Relaxed surfaces of AgInAc2 (Fm-3m)

Miller indices refer to the conventional cell with roughly a = 8.1 Å. A slab's termination, or an adsorbate's site, needn't be the most stable one. Unless it was free, the lattice is the bulk crystal's, which may come from another functional.

A (110) slab (10 Ac, 5 Ag and 5 In atoms), relaxed in r2SCAN+rVV10:
20
Lattice="5.6878 0 0 0 8.0437 0 0 0 27.1755" pbc="T T F"
In 0 4.022 7.844
Ac 2.844 2.02 7.937
Ac 2.844 6.024 7.937
Ag 0 0 8.24
Ag 2.844 4.022 10.612
In 2.844 0 10.71
Ac 0 2.03 10.785
Ac 0 6.013 10.785
Ag 0 0 13.588
Ac 2.844 2.007 13.588
In 0 4.022 13.588
Ac 2.844 6.037 13.588
Ac 0 2.03 16.391
Ac 0 6.013 16.391
In 2.844 0 16.466
Ag 2.844 4.022 16.564
Ag 0 0 18.935
Ac 2.844 2.02 19.238
Ac 2.844 6.024 19.238
In 0 4.022 19.332

A (111) slab (12 Ac, 6 Ag and 6 In atoms), relaxed in r2SCAN+rVV10:
24
Lattice="5.6878 0 0 0 9.8515 0 0 0 29.7321" pbc="T T F"
Ag 0 9.85 8.413
Ac 0 3.251 9.085
Ac 2.844 8.259 9.057
In 2.844 1.679 10.107
In 0 6.55 10.055
Ac 2.844 4.942 11.418
Ac 0 9.849 11.476
Ag 0 3.281 12.41
Ag 2.844 8.216 12.495
Ac 2.844 1.657 13.709
Ac 0 6.557 13.691
In 0 0 14.866
In 2.844 4.926 14.866
Ac 0 3.295 16.041
Ac 2.844 8.194 16.023
Ag 2.844 1.635 17.237
Ag 0 6.57 17.322
Ac 0 0.003 18.257
Ac 2.844 4.909 18.314
In 2.844 8.173 19.625
In 0 3.301 19.677
Ac 0 6.601 20.647
Ac 2.844 1.592 20.675
Ag 0 0.001 21.319

A (331) slab (28 Ac, 14 Ag and 14 In atoms), relaxed in r2SCAN+rVV10:
56
Lattice="11.3755 0 0 2.8439 12.3962 0 0 0 28.7175" pbc="T T F"
Ac 5.697 10.447 8.508
Ac 11.363 10.452 8.491
Ag 2.845 12.081 8.46
In 8.532 8.516 8.812
In 2.841 8.612 8.764
Ac 5.653 6.609 9.283
Ac 11.41 6.611 9.286
Ac 11.364 2.62 10.1
Ag 2.834 4.628 10.072
Ag 8.534 4.667 10.055
Ac 5.693 2.649 10.165
In 2.852 0.721 10.548
In 8.516 0.7 10.559
Ac 8.525 11.162 11.175
Ac 2.846 11.15 11.353
Ag 11.366 9.138 11.527
Ag 5.699 9.126 11.55
Ac 2.834 7.204 12.066
Ac 8.543 7.207 12.078
In 5.687 5.223 12.441
In 11.379 5.203 12.445
Ac 2.85 3.206 13.012
Ac 8.525 3.2 12.996
Ag 5.686 1.311 13.384
Ag 11.38 1.4 13.446
Ac 11.383 11.741 13.928
Ac 5.68 11.752 13.924
In 8.527 9.835 14.302
In 2.849 9.738 14.415
Ac 5.695 7.821 14.794
Ac 11.368 7.832 14.79
Ag 8.527 5.777 15.272
Ag 2.846 5.866 15.333
Ac 5.682 3.971 15.705
Ac 11.382 3.977 15.722
In 2.845 1.954 16.276
In 8.528 1.973 16.273
Ac 14.208 12.366 16.639
Ac 8.541 12.369 16.652
Ag 5.677 10.447 17.167
Ag 11.386 10.435 17.191
Ac 8.529 8.423 17.364
Ac 2.85 8.411 17.542
In 5.68 6.456 18.17
In 11.391 6.477 18.158
Ag 5.697 2.549 18.645
Ac 2.839 4.528 18.552
Ac 8.544 4.557 18.618
Ag 11.373 2.51 18.662
Ac 2.878 0.568 19.435
Ac 8.498 0.565 19.432
In 2.843 11.057 19.905
In 8.534 10.961 19.953
Ac 5.679 9.126 20.209
Ac 11.388 9.121 20.226
Ag 8.53 7.492 20.258

A (321) slab (20 Ac, 10 Ag and 10 In atoms), relaxed in r2SCAN+rVV10 with the first 16 atoms held:
40
Lattice="9.8515 0 0 3.2838 12.287 0 0 0 25.474" pbc="T T F"
Ag 0 0 11.125
Ac 8.21 3.072 11.125
In 6.568 6.143 11.125
Ac 4.926 9.215 11.125
Ag 4.926 2.633 12.2
Ac 3.284 5.705 12.2
In 11.493 8.776 12.2
Ac 9.852 11.848 12.2
Ac 1.642 2.194 13.274
Ag 9.852 5.266 13.274
Ac 8.21 8.338 13.274
In 6.568 11.409 13.274
In 8.21 1.755 14.349
Ac 6.568 4.827 14.349
Ag 4.926 7.899 14.349
Ac 3.284 10.971 14.349
In 4.647 10.483 7.926
Ac 9.775 1.334 8.041
Ac 6.591 7.657 8.075
Ag 7.99 4.434 8.239
In 6.54 1.022 8.911
Ac 4.844 4.032 8.994
Ac 11.301 10.174 9.005
Ag 3.419 7.227 9.222
Ac 3.382 0.227 9.924
In 1.694 3.373 10
Ac 9.963 6.443 9.983
Ag 8.292 9.396 10.256
Ag 9.769 10.789 15.218
Ac 4.815 1.456 15.491
In 3.232 4.525 15.474
Ac 11.396 7.672 15.55
Ag 1.507 0.672 16.252
Ac 9.933 3.867 16.48
Ac 6.76 10.012 16.469
In 8.237 6.877 16.563
Ag 6.787 3.465 17.235
Ac 8.186 0.242 17.399
Ac 5.002 6.564 17.433
In 3.562 9.703 17.548
